Relaxed structures from a DFT study of interstitial H near the interface of amorphous Al2O3 on amorphous SiO2

They can include metastable forms and reference structures, such as a clean host or a free molecule. Learned potentials proposed many of the starting structures, and made any amorphous part.

A periodic cell (Al104HO296Si70, charge +1), relaxed in HSE06:
471
Lattice="11 11 0 -11 11 0 0 0 24.3453" pbc="T T T"
Al 2.365 8.439 0.029
Al -9.09 9.14 0.006
Al 2.493 2.914 0.121
Al -5.648 12.041 0.106
Al 5.425 12.001 0.085
O 2.874 6.376 0.199
Al 2.49 13.752 0.154
O 0.967 2.063 0.303
Si 7.109 7.435 0.267
Si -3.998 7.468 0.278
O 4.152 8.77 0.326
O -7.153 8.939 0.265
O 0.965 12.925 0.256
O 2.9 17.016 0.344
Si -2.213 5.21 0.395
O 4.129 13.167 0.417
Si -2.139 16.169 0.417
O -6.904 13.222 0.481
O 2.317 10.351 0.575
Al -5.031 15.843 0.598
Al 5.913 15.848 0.608
Al -0.508 2.899 0.836
O -8.723 10.745 0.781
Al 0.762 11.2 0.756
Al -0.53 13.813 0.845
Al -10.43 11.457 1.018
O -3.436 4.397 1.142
O -3.382 15.358 1.135
O -5.058 6.564 1.181
O 6.046 6.566 1.188
Al -1.2 7.807 1.182
O -2.972 8.333 1.235
O -1.545 12.501 1.203
Al -1.152 18.747 1.245
O -1.247 1.377 1.315
O 8.095 8.312 1.256
O -1.506 6.075 1.599
Al 3.787 10.085 1.568
Al -7.274 10.166 1.629
O 1.748 19.186 1.556
O 1.861 8.044 1.68
O -5.881 11.242 1.725
O 5.143 11.226 1.698
O 2.586 14.495 1.738
O -1.488 17.038 1.652
O 2.612 3.687 1.755
Al 2.376 6.367 1.928
Al 2.313 17.521 1.901
O -5.589 15.136 2.088
O 5.377 15.098 2.081
Al 4.164 13.893 2.163
Al -6.845 13.963 2.17
O -0.142 3.596 2.396
O -0.1 14.538 2.39
O 0.589 10.886 2.515
O -0.501 8.533 2.566
Al 8.569 12.23 2.607
Al -2.512 12.277 2.587
O -0.512 19.512 2.629
O 7.517 10.828 2.749
O -10.488 10.88 2.703
Al -3.617 9.119 2.836
Al 7.418 9.082 2.847
O -3.535 10.858 2.793
O 1.173 16.558 2.831
O 1.147 5.566 2.87
Al -5.639 6.822 2.938
Al 5.42 6.789 2.933
O -5.216 8.487 2.94
Al 1.238 9.215 2.867
Al 1.203 20.235 2.932
Al -3.909 4.13 2.991
Al -0.724 5.207 2.953
O 5.811 8.466 2.962
O 7.116 13.267 2.999
Al -3.892 15.129 3.008
Al -0.696 16.146 2.982
O -3.935 13.29 3.09
Al 1.493 3.73 3.162
O 3.666 6.463 3.189
O -7.972 9.881 3.207
O 3.061 9.92 3.152
Al 5.949 11.86 3.233
Al 1.513 14.704 3.155
O 3.599 17.566 3.193
Al -5.101 11.889 3.264
O -6.616 13.018 3.631
O 4.423 12.971 3.623
O -2.288 4.444 3.664
O -2.259 15.397 3.68
O 1.63 2.044 3.866
O -4.697 5.63 3.906
Al 0.303 11.9 3.937
O 1.631 13.029 3.92
O -4.653 16.62 3.932
O -1.42 12.37 3.98
Al 0.288 0.954 4.082
O -2.625 8.403 4.072
O 8.38 8.379 4.108
O 9.542 12.362 4.062
O -0.843 6.281 4.314
Al -0.821 8.011 4.315
O -0.812 17.248 4.33
O 2.708 4.116 4.427
O 2.773 15.104 4.367
Al -0.821 18.978 4.361
O 0.964 8.561 4.495
O 0.956 19.551 4.546
Al -7.17 10.312 4.706
Al 3.867 10.31 4.664
O 5.565 10.834 4.653
O -5.485 10.858 4.684
Al 3.034 5.782 4.794
Al 3.013 16.787 4.769
Al -7.888 13.376 4.983
Al 3.141 13.36 4.974
Al -1.905 5.206 5.325
Al -1.609 13.379 5.426
O -0.161 14.345 5.41
Al -1.866 16.181 5.351
Al -1.644 2.328 5.53
O -0.123 3.163 5.496
O 0.242 10.903 5.452
O -7.455 8.829 5.639
O 3.558 8.823 5.592
O -10.781 10.915 5.553
O 2.992 11.549 5.586
O -8.061 11.562 5.599
Al -4.806 5.962 5.745
O 4.405 5.712 5.824
Al -3.119 8.229 5.789
Al 7.879 8.206 5.817
O 4.385 16.731 5.809
Al -4.783 16.94 5.767
O -3.023 6.401 5.987
Al 1.868 8.35 5.953
O -3.007 17.381 5.996
Al 1.865 19.337 5.997
O -2.64 3.666 6.057
O 1.994 6.612 6.121
O -4.909 7.75 6.141
O 7.969 10.027 6.12
O -3.033 10.05 6.093
O -2.643 14.652 6.06
O 1.984 17.596 6.125
O 6.099 7.73 6.172
O -1.178 8.348 6.164
Al -4.504 11.04 6.221
Al 6.511 11.036 6.211
O -1.175 19.332 6.205
Al -1.313 10.432 6.44
Al 9.679 10.401 6.509
O 6.58 12.689 6.531
Al -9.41 11.154 6.649
Al 1.594 11.164 6.577
O -4.44 12.676 6.592
O -0.718 5.458 6.692
O -1.506 12.235 6.742
O -7.502 13.982 6.676
O 3.508 13.988 6.657
O -0.708 16.485 6.735
O 9.42 12.196 6.847
Al -6.273 8.542 6.899
Al 4.723 8.544 6.877
Al -0.035 3.91 7.046
Al -0.031 14.931 7.031
O -4.913 15.595 7.022
O 6.08 15.607 6.99
Al 7.085 14.185 7.145
O 5.591 10.018 7.247
Al -3.902 14.173 7.158
Al 4.329 4.548 7.269
O 1.689 9.525 7.335
O -5.397 10.008 7.268
Al 4.324 15.563 7.255
O -9.305 9.512 7.382
Al -1.196 6.891 7.604
Al -1.183 17.908 7.633
O 1.53 4.241 7.69
O 1.266 12.466 7.692
O 1.54 15.237 7.677
O 1.261 1.458 7.752
Al 1.833 5.949 7.839
Al 1.834 16.946 7.846
O -0.884 10.481 8.178
O 10.141 10.45 8.236
Al 2.515 13.818 8.24
Al 2.506 2.821 8.261
O 3.532 5.864 8.329
Al -0.492 12.313 8.331
O 3.54 16.876 8.328
Al -0.501 1.302 8.382
O -0.887 3.106 8.396
O 0.443 6.948 8.448
O -0.882 14.107 8.373
O -2.238 8.117 8.507
O -6.996 8.755 8.532
O 3.991 8.757 8.504
O 0.466 17.967 8.463
O -2.237 19.115 8.532
O -2.294 5.697 8.737
O -2.294 16.691 8.739
O 7.337 14.306 8.941
O 4.251 14.61 8.949
Al -8.56 9.386 9.04
Al 2.427 9.392 9.002
Al -5.288 9.609 9.01
Al 5.709 9.606 8.989
O -3.654 14.296 8.957
O -6.759 14.602 8.968
Al -2.063 9.708 9.227
Al -2.04 4.05 9.346
Al 8.937 9.696 9.268
O -3.677 10.383 9.336
O 7.321 10.373 9.332
Al -2.033 15.046 9.339
Al -3.252 7.004 9.411
Al -3.265 17.989 9.396
O -4.777 7.915 9.622
O 6.211 7.904 9.589
O -5.94 11.113 9.73
O 5.058 11.114 9.706
Al -5.184 14.639 9.837
Al 5.814 14.644 9.835
O 2.426 10.868 9.949
O 1.932 13.731 9.929
O 1.923 2.732 9.953
O -8.569 10.865 9.981
Al 3.7 5.329 10.121
Al 3.715 16.344 10.122
O -0.169 1.028 10.207
O 1.745 5.455 10.168
Al 0.665 6.877 10.232
O -0.168 12.034 10.168
O 1.762 16.454 10.162
Al 0.685 17.878 10.241
O 1.881 8.211 10.28
O 1.898 19.209 10.316
O -5.403 16.281 10.38
O 5.608 16.287 10.386
Al -4.331 11.637 10.53
Al 6.665 11.633 10.515
O -1.468 9.87 10.832
Al -9.419 12.243 10.829
Al 1.579 12.243 10.801
O -1.247 4.165 10.892
O 9.51 9.871 10.876
O -2.707 12.218 10.928
O 8.287 12.222 10.913
O -1.245 15.154 10.886
O -3.224 6.743 11.14
O 3.988 6.868 11.088
Al -6.975 10.833 11.121
Al 4.018 10.828 11.092
O -5.084 13.404 11.115
O 5.916 13.401 11.103
O -3.232 17.726 11.122
O 4.006 17.869 11.117
Al -5.14 6.965 11.222
Al 5.84 6.96 11.181
O -0.692 7.254 11.181
Si -1.344 11.415 11.202
Si 9.642 11.419 11.229
O -0.69 18.248 11.161
Al 1.515 3.961 11.28
Al 1.531 14.959 11.27
Si 2.921 7.98 11.592
Si 2.939 18.981 11.625
O 3.317 4.155 11.685
O 3.333 15.15 11.674
O 3.673 9.321 11.845
O -7.305 9.321 11.873
O 5.797 10.911 11.934
O -5.198 10.921 11.956
O -7.922 11.978 12.08
O 3.079 11.975 12.054
Si -1.954 18.064 12.123
O 0.938 2.37 12.202
O -3.415 3.973 12.247
Si -1.952 7.077 12.152
O 0.944 13.375 12.176
O -3.418 14.979 12.257
Si -1.838 4.294 12.392
Si -1.838 15.287 12.385
O 0.9 4.958 12.602
Si 6.436 13.944 12.601
Si -4.573 13.957 12.612
O 0.923 15.961 12.597
O 1.994 7.374 12.745
O 5.988 7.783 12.718
O -0.8 11.628 12.708
O 10.166 11.641 12.739
O -4.99 7.748 12.793
O 2.012 18.376 12.778
O -1.75 5.755 13.05
O -1.737 16.752 13.033
O -2.436 19.242 13.11
O -2.433 8.24 13.161
Si -0.219 2.025 13.322
Si 3.699 4.028 13.28
Si -0.206 13.018 13.301
O 5.312 14.844 13.334
O -5.699 14.863 13.336
Si 3.713 15.016 13.27
O -1.27 3.212 13.414
O -1.264 14.199 13.399
Si -4.918 11.241 13.516
Si 6.085 11.226 13.493
O -4.156 12.686 13.525
O 6.856 12.667 13.505
Si 1.645 5.99 13.554
Si 1.668 16.98 13.564
Si 7.059 8.391 13.739
Si -7.767 12.108 13.712
Si 3.24 12.098 13.685
Si -3.933 8.401 13.809
O 3.071 5.316 14.037
O -7.891 13.693 14.008
O 3.112 13.681 13.988
O 3.094 16.302 14.036
O -4.123 10.005 14.131
O 6.873 9.985 14.107
O -6.358 11.498 14.2
O 4.648 11.492 14.179
O 2.131 11.201 14.426
O -8.879 11.212 14.451
O 0.696 6.433 14.761
O 0.186 12.773 14.84
O 0.737 17.408 14.79
O 0.167 1.772 14.862
O 6.987 7.619 15.156
O -4 7.721 15.278
Si -9.963 11.626 15.579
Si 1.078 11.651 15.568
O 0.227 10.422 16.123
O 0.174 21.376 16.075
Si 0.032 6.513 16.208
Si 0.014 17.514 16.204
O -1.175 5.45 16.425
O -1.155 16.412 16.41
O -0.631 18.977 16.446
O -0.54 7.997 16.499
Si 6.861 7.769 16.745
O -9.204 12.231 16.844
O 1.892 12.316 16.778
Si -4.135 7.819 16.876
O 7.109 9.359 17.098
O 5.42 7.218 17.219
Si -0.332 20.359 17.22
O 1.195 6.205 17.269
O -5.595 7.271 17.321
O -3.878 9.387 17.338
Si -0.239 9.379 17.263
O 1.131 17.265 17.335
O 8.104 12.166 17.548
O -3.184 17.684 17.47
O -3.192 6.696 17.557
O -2.778 12.142 17.578
O 1.74 3.665 17.715
Si -2.136 5.5 17.736
Si -2.151 16.479 17.688
O 1.669 14.711 17.762
O -2.785 3.989 17.932
O 3.227 8.235 17.883
Si 7.897 10.539 17.922
O -2.772 14.969 17.872
O -7.802 8.307 17.952
O 9.397 9.967 17.995
Si 1.918 2.137 18.146
O -1.507 9.936 18.068
Si -2.981 10.554 18.078
Si 1.892 13.168 18.122
Si 1.908 5.173 18.254
O 3.467 5.609 18.273
Si 4.248 7.037 18.276
Si -6.801 7.086 18.34
Si 1.837 16.218 18.308
O 3.396 16.661 18.322
O 0.85 9.183 18.427
O 0.728 20.099 18.399
Si -2.931 13.49 18.531
Si 8.083 13.485 18.561
O -7.62 12.907 18.799
O 3.311 13.003 18.888
O -1.217 6.036 18.969
Si -8.809 8.987 19.008
Si 2.332 9.007 18.967
O -1.298 17.005 18.972
O 0.782 12.537 19.155
O -4.415 13.27 19.166
O 0.857 1.619 19.282
O 2.978 10.443 19.255
O 7.051 10.623 19.303
O -8.315 10.445 19.413
O 6.702 13.255 19.409
O -3.624 10.772 19.562
O -1.753 2.383 19.706
O 1.16 5.213 19.699
O 4.737 7.223 19.829
O -1.877 13.442 19.8
O 1.073 16.231 19.758
O -6.341 7.221 19.906
Si -7.573 11.761 19.94
Si 3.411 11.801 19.969
Si -4.585 11.959 20.121
O -6.068 11.376 20.212
Si 6.443 11.84 20.174
Si -0.286 5.709 20.251
O 2.373 8.125 20.326
Si -0.399 16.722 20.274
O 2.246 19.031 20.324
O 4.889 11.691 20.511
Si 0.803 12.362 20.774
Si 0.951 1.375 20.892
O -1.209 4.649 21.03
Si 3.692 7.511 21.041
Si -1.361 3.08 21.124
Si -7.418 7.524 21.083
O -1.316 15.686 21.114
O 2.361 12.131 21.19
O -8.448 12.309 21.22
Si -1.338 14.1 21.186
O 0.013 6.795 21.374
O -0.167 11.256 21.394
O 0.257 13.749 21.421
O -0.125 17.854 21.363
O -10.701 11.033 21.513
O 0.092 2.536 21.602
O 7.122 11.714 21.609
O -4.291 12.44 21.605
O 3.372 6.211 21.922
O 4.342 8.624 22.017
O -6.788 8.678 22.006
O -1.038 8.964 22.016
O 3.297 17.197 21.988
O -2.509 2.809 22.227
O -1.091 20.031 22.222
H 1.841 14.873 22.416
O -2.18 13.604 22.461
Si 0.008 7.856 22.572
Si -0.98 10.464 22.565
Si -0.039 18.842 22.612
Si 10.357 10.485 22.707
O -2.469 11.034 22.785
Si -3.253 12.44 22.818
Si 7.905 12.422 22.799
O 1.504 8.356 22.913
O 1.477 19.346 22.89
O 9.155 11.454 23.108
O 2.487 14.951 23.141
O 2.478 4.101 23.253
Si 3.421 5.39 23.308
Si -6.138 9.237 23.344
Si 5.045 9.175 23.326
O 5.102 10.746 23.332
O -5.939 10.802 23.31
Si 3.462 16.385 23.349
O 6.46 8.41 23.544
O -4.757 8.413 23.613
O 4.94 15.796 23.556
O -6.05 15.94 23.606
O -3.128 6.286 23.884
O -3.032 17.246 23.885
O -0.581 7.376 24.001
O -0.268 10.423 24
O 6.97 12.677 24.085
O -0.542 18.318 24.052
O 0.131 21.239 24.149
O -1.181 4.151 24.192
O -4.103 12.737 24.151
O -1.032 15.185 24.224

A periodic cell (Al104HO296Si70, net moment 1 μB), relaxed in HSE06:
471
Lattice="11 11 0 -11 11 0 0 0 24.3453" pbc="T T T"
Al 2.379 8.431 0.048
Al 2.511 2.885 0.138
Al -5.655 11.948 0.113
Al 5.357 12.005 0.142
Al 2.535 13.956 0.144
Al 2.324 19.329 0.075
O 2.882 6.333 0.215
Si -3.89 7.384 0.247
Si 7.126 7.424 0.272
O -6.868 8.659 0.349
O 1.069 13.002 0.35
O 2.609 17.395 0.323
O 1.045 1.942 0.363
Si -2.082 5.146 0.417
O 4.18 8.713 0.363
Si -2.101 16.163 0.43
O -6.907 13.139 0.498
O 4.079 13.166 0.529
Al 6.047 15.749 0.519
O -8.656 10.28 0.608
O 2.377 10.305 0.599
Al -5.004 15.826 0.599
Al 0.885 11.252 0.74
Al -10.143 11.208 0.771
Al -0.474 2.802 0.855
Al -0.478 13.819 0.852
O -4.978 6.484 1.117
O -3.352 15.355 1.149
O -3.319 4.342 1.155
O 6.066 6.546 1.194
Al -1.162 7.754 1.235
O -1.522 12.523 1.191
O 9.448 12.539 1.202
O -2.928 8.264 1.259
O 8.087 8.311 1.273
Al -1.154 18.774 1.253
O -1.419 6.027 1.641
Al -7.212 9.984 1.605
Al 3.828 10.021 1.613
O 1.86 8.006 1.694
O -5.881 11.15 1.725
O 5.135 11.194 1.743
O -1.437 17.039 1.659
O 2.649 3.664 1.765
O 2.625 14.719 1.776
O 1.863 19.058 1.79
Al 2.39 6.332 1.94
O 5.438 15.104 2.025
O -5.563 15.096 2.08
Al 2.307 17.371 2.063
Al -6.817 13.921 2.171
Al 4.161 13.969 2.196
O -0.066 3.536 2.408
O -0.078 14.561 2.398
O -10.403 10.895 2.53
O 0.62 10.876 2.489
O -0.493 8.538 2.596
Al -2.495 12.246 2.557
Al 8.503 12.273 2.581
O -0.501 19.549 2.628
Al -3.607 9.068 2.824
Al 7.402 9.104 2.849
O -3.512 10.814 2.763
O 7.486 10.846 2.792
O 1.208 5.527 2.949
Al -5.586 6.723 2.88
Al 5.437 6.779 2.93
O -5.2 8.405 2.918
Al 1.247 9.2 2.868
Al 1.234 20.243 2.929
Al -3.863 4.111 2.987
Al -0.668 5.135 2.996
O 5.798 8.466 2.96
Al -3.88 15.094 3.002
Al -0.703 16.136 3.027
O -3.92 13.249 3.078
O 7.077 13.278 3.096
O 1.167 16.53 3.067
Al 1.54 3.681 3.188
O 3.691 6.444 3.186
O -7.946 9.91 3.202
O 3.06 9.88 3.181
Al -5.081 11.834 3.239
Al 1.51 14.684 3.221
O 3.672 17.428 3.219
Al 5.921 11.871 3.264
O -6.583 12.97 3.627
O 4.413 12.998 3.635
O -2.238 4.386 3.687
O -2.256 15.362 3.703
Al 0.307 0.909 3.944
O 1.658 2.006 3.916
O -4.652 5.582 3.913
Al 0.314 11.873 3.913
O 1.646 12.998 3.909
O -4.639 16.606 3.933
O -1.405 12.356 3.961
O 9.581 12.365 3.988
O -2.619 8.386 4.084
O 8.369 8.404 4.109
O -0.827 6.264 4.319
Al -0.811 7.993 4.328
O -0.891 17.28 4.332
O 2.784 4.067 4.427
O 2.784 15.054 4.44
Al -0.826 19.005 4.352
O 0.972 8.553 4.506
O 0.956 19.559 4.55
Al -7.142 10.298 4.7
Al 3.859 10.287 4.686
O -5.449 10.82 4.674
O 5.541 10.842 4.684
Al 3.034 5.754 4.773
Al 3.021 16.74 4.811
Al -7.841 13.339 4.993
Al 3.158 13.333 4.999
Al -1.871 5.189 5.339
Al -1.602 2.375 5.429
O -0.135 3.309 5.421
O 0.245 10.892 5.443
Al -1.596 13.394 5.388
O -0.142 14.358 5.387
Al -1.894 16.197 5.363
O -10.762 10.912 5.466
O -7.446 8.809 5.626
O 3.553 8.809 5.62
O -8.007 11.541 5.62
O 2.988 11.534 5.602
Al -4.785 5.936 5.749
O 4.401 5.713 5.824
Al -3.112 8.211 5.795
Al 7.875 8.221 5.818
O 4.404 16.707 5.836
Al -4.791 16.943 5.764
O -3.007 6.385 5.986
Al 1.867 8.331 5.962
O -3.02 17.394 6.024
Al 1.873 19.328 5.989
O -2.629 3.654 6.065
O 1.993 6.591 6.11
O -3.025 10.04 6.099
O 7.965 10.046 6.124
O -2.63 14.65 6.071
O 1.996 17.588 6.147
O -4.896 7.727 6.155
O 6.092 7.735 6.164
O -1.167 8.338 6.173
Al -4.496 11.027 6.22
Al 6.497 11.038 6.231
O -1.181 19.35 6.197
Al -1.312 10.444 6.422
Al 9.684 10.436 6.451
Al 1.586 11.149 6.582
Al -9.412 11.155 6.596
O -4.439 12.664 6.603
O 6.559 12.676 6.604
O -0.705 5.481 6.72
O -1.494 12.25 6.712
O -7.479 13.965 6.691
O 3.527 13.959 6.696
O -0.716 16.491 6.732
O 9.484 12.238 6.755
Al -6.268 8.521 6.89
Al 4.721 8.532 6.895
Al -0.028 3.927 7.029
Al -0.03 14.938 7.014
O -4.911 15.587 7.013
O 6.099 15.596 7.018
Al -3.898 14.165 7.155
Al 7.109 14.173 7.158
Al 4.332 4.549 7.267
O 1.683 9.514 7.347
O -5.398 9.993 7.257
O 5.59 10.004 7.264
Al 4.343 15.547 7.279
O -9.313 9.519 7.361
Al -1.182 6.912 7.608
Al -1.191 17.919 7.626
O 1.263 1.459 7.711
O 1.541 4.235 7.681
O 1.263 12.458 7.691
O 1.54 15.233 7.673
Al 1.841 5.946 7.824
Al 1.838 16.94 7.872
O -0.895 10.495 8.163
O 10.113 10.485 8.19
Al 2.508 13.809 8.242
Al -0.496 1.316 8.339
Al 2.509 2.812 8.25
O 3.538 5.876 8.326
Al -0.497 12.322 8.314
O 3.546 16.867 8.342
O -0.875 3.113 8.38
O 0.469 6.962 8.447
O -0.879 14.115 8.362
O -2.243 8.121 8.501
O -7.004 8.748 8.52
O 3.99 8.753 8.524
O 0.456 17.967 8.467
O -2.249 19.124 8.524
O -2.282 5.703 8.743
O -2.293 16.705 8.755
Al -8.567 9.386 9.02
Al 2.423 9.385 9.012
Al -5.298 9.604 8.999
Al 5.7 9.61 9.005
O -3.646 14.303 8.953
O 7.358 14.305 8.958
O -6.751 14.626 8.979
O 4.258 14.617 8.981
Al -2.075 9.716 9.205
Al 8.923 9.717 9.229
Al -2.024 4.056 9.341
O -3.689 10.386 9.32
O 7.309 10.389 9.331
Al -2.025 15.054 9.332
Al -3.254 7.003 9.401
Al -3.264 18.004 9.414
O -4.779 7.913 9.617
O 6.212 7.92 9.625
O -5.953 11.108 9.719
O 5.046 11.115 9.724
Al 5.833 14.649 9.842
Al -5.171 14.654 9.836
O 1.932 2.721 9.943
O 1.929 13.725 9.932
O -8.577 10.856 9.976
O 2.417 10.858 9.966
Al 3.715 5.333 10.118
Al 3.723 16.328 10.129
O -0.172 1.034 10.178
O 1.76 5.444 10.167
Al 0.688 6.868 10.225
O -0.174 12.039 10.155
O 1.752 16.452 10.154
Al 0.676 17.88 10.245
O 1.894 8.205 10.299
O 1.899 19.205 10.305
O -5.385 16.295 10.389
O 5.618 16.287 10.399
Al -4.341 11.639 10.512
Al 6.658 11.641 10.524
O -1.472 9.87 10.805
O 9.515 9.872 10.835
Al -9.425 12.235 10.818
Al 1.57 12.238 10.805
O -1.249 4.152 10.895
O -2.715 12.217 10.905
O 8.284 12.22 10.918
O -1.232 15.157 10.88
O -3.217 6.736 11.128
O 3.999 6.862 11.116
Al -6.981 10.824 11.114
Al 4.012 10.824 11.111
O -5.087 13.408 11.103
O 5.921 13.409 11.115
O -3.226 17.749 11.143
O 4.007 17.861 11.121
Al -5.136 6.965 11.216
Al 5.852 6.969 11.222
O -0.678 7.241 11.156
Si -1.353 11.414 11.178
Si 9.643 11.417 11.201
O -0.684 18.256 11.188
Al 1.53 3.951 11.277
Al 1.517 14.956 11.265
Si 2.927 7.974 11.613
Si 2.935 18.974 11.617
O 3.328 4.147 11.684
O 3.317 15.152 11.68
O -7.308 9.313 11.87
O 3.682 9.315 11.867
O -5.199 10.922 11.942
O 5.795 10.919 11.948
Si -1.936 7.07 12.125
O -7.923 11.967 12.078
O 3.068 11.97 12.068
Si -1.95 18.073 12.148
O 0.941 2.359 12.195
O 0.933 13.365 12.179
O -3.414 14.98 12.229
O -3.414 3.981 12.276
Si -1.832 4.288 12.397
Si -1.834 15.287 12.376
O 0.911 4.947 12.597
Si -4.568 13.961 12.597
Si 6.429 13.958 12.614
O 0.904 15.957 12.588
O -0.818 11.617 12.688
O 10.175 11.624 12.71
O 1.996 7.369 12.764
O -4.967 7.766 12.775
O 6.009 7.758 12.787
O 1.999 18.371 12.765
O -1.735 5.757 13.039
O -1.744 16.745 13.04
O -2.399 8.263 13.103
O -2.425 19.241 13.153
Si -0.217 2.003 13.313
Si 3.707 4.024 13.279
Si -0.226 13 13.294
O -5.689 14.866 13.333
O 5.297 14.859 13.337
Si 3.695 15.022 13.276
O -1.257 3.201 13.412
O -1.275 14.19 13.389
Si -4.906 11.245 13.499
Si 6.08 11.239 13.507
O -4.146 12.691 13.507
O 6.843 12.683 13.522
Si 1.645 5.978 13.56
Si 1.639 16.981 13.559
Si -7.756 12.1 13.709
Si 3.23 12.1 13.7
Si -3.888 8.418 13.768
Si 7.075 8.405 13.797
O 3.073 5.306 14.04
O -7.879 13.685 14.002
O 3.101 13.685 13.994
O 3.063 16.303 14.04
O -4.093 10.016 14.104
O 6.882 10.008 14.12
O -6.341 11.496 14.191
O 4.641 11.496 14.19
O 2.123 11.207 14.447
O -8.858 11.206 14.462
O 0.685 6.404 14.764
O 0.137 12.73 14.834
O 0.681 17.409 14.764
O 0.15 1.719 14.851
O -3.89 7.723 15.225
O 7.023 7.718 15.258
Si -9.934 11.627 15.597
Si 1.057 11.645 15.585
Si -0.007 6.524 16.197
O 0.257 10.39 16.16
Si -0.006 17.528 16.201
O 0.272 21.365 16.165
O -1.2 5.452 16.439
O -0.631 8.001 16.427
O -1.178 16.434 16.447
O -0.645 18.997 16.44
Si -4.118 7.84 16.809
O -9.171 12.324 16.81
O 1.832 12.359 16.78
Si 6.872 7.832 16.853
O -5.613 7.305 17.124
O 1.15 6.267 17.28
O 5.409 7.285 17.269
Si -0.298 9.343 17.255
O -3.898 9.41 17.277
O 7.116 9.405 17.302
O 1.157 17.305 17.285
Si -0.289 20.333 17.273
O -3.226 6.716 17.556
O -2.836 12.178 17.589
O 8.169 12.179 17.59
O -3.194 17.712 17.551
O 1.734 3.736 17.709
Si -2.162 5.525 17.749
O 1.764 14.783 17.67
Si -2.148 16.51 17.75
O -2.794 4.012 17.94
O 3.219 8.322 17.935
O -7.769 8.374 17.89
O -2.794 15.004 17.941
O -1.55 9.969 18.036
Si 1.883 2.204 18.137
O 9.466 9.977 18.053
Si -3.031 10.578 18.053
Si 7.982 10.582 18.067
Si 1.896 13.25 18.099
Si -6.749 7.158 18.227
Si 1.865 5.238 18.27
O 3.42 5.691 18.299
Si 4.225 7.108 18.316
Si 1.883 16.273 18.265
O 3.434 16.745 18.291
O 0.728 8.986 18.434
O 0.734 19.962 18.455
Si -2.983 13.51 18.573
Si 8.024 13.516 18.57
O -7.688 12.949 18.847
O 3.325 13.002 18.818
O -1.261 6.074 18.986
Si -8.773 8.953 19.01
Si 2.215 8.996 18.995
O -1.251 17.052 18.993
O 0.766 1.688 19.214
O 2.628 10.516 19.239
O 0.769 12.755 19.174
O -4.469 13.274 19.21
O 6.537 13.284 19.207
O -8.39 10.458 19.362
O -3.716 10.754 19.522
O 7.293 10.766 19.534
O 1.101 5.245 19.706
O -6.155 7.337 19.742
O 1.118 16.242 19.705
O -1.935 2.425 19.83
O -1.942 13.422 19.837
O 4.723 7.258 19.867
Si -7.667 11.759 19.945
Si 3.343 11.789 19.89
Si -4.66 11.936 20.127
Si 6.345 11.95 20.127
O -6.158 11.383 20.22
O 4.842 11.403 20.198
Si -0.343 5.739 20.279
Si -0.329 16.732 20.284
O 2.414 18.983 20.302
O 2.349 8.126 20.355
Si 0.815 1.401 20.825
Si 0.811 12.408 20.771
Si -7.208 7.443 20.977
O -1.296 4.698 21.056
Si 3.669 7.519 21.077
O -1.269 15.686 21.072
Si -1.415 3.127 21.208
O -0.022 11.114 21.224
O -8.599 12.245 21.204
O 2.396 12.241 21.153
Si -1.417 14.117 21.216
O -0.014 0.126 21.337
O -0.02 6.816 21.404
O -0.026 17.821 21.404
O 0.09 2.634 21.56
O -4.36 12.319 21.637
O 6.634 12.334 21.639
O 0.087 13.607 21.567
O 3.635 17.038 21.747
O 3.373 6.197 21.939
O -6.678 8.534 22.035
O 4.313 8.626 22.061
O -1.045 8.983 22.099
O -1.077 19.976 22.12
Si 4.03 15.57 22.343
O -2.419 2.81 22.426
O -2.426 13.806 22.435
Si -0.862 10.524 22.493
Si 0.018 7.873 22.61
Si 10.101 10.508 22.56
Si 0.007 18.874 22.616
O -2.305 11.207 22.692
O 8.662 11.209 22.73
Si -3.278 12.479 22.803
Si 7.713 12.503 22.809
O 1.53 8.345 22.923
O 1.515 19.355 22.913
O 2.726 15.084 23.212
O 2.508 4.059 23.26
Si 3.433 5.362 23.319
Si -5.99 9.095 23.35
Si 5.052 9.155 23.36
O -5.932 10.669 23.36
O 5.114 10.726 23.382
O 5.305 15.666 23.351
O -4.553 8.356 23.534
O 6.465 8.378 23.538
O -6.033 15.918 23.612
O -2.981 6.22 23.888
O -0.114 10.575 23.901
O -2.994 17.244 23.903
H 2.521 16.672 24.026
O -0.202 21.5 23.997
O -0.52 7.397 24.056
O -0.51 18.39 24.075
O -0.982 4.161 24.222
O -4.114 12.656 24.168
O 6.88 12.727 24.17
O -1.002 15.178 24.228
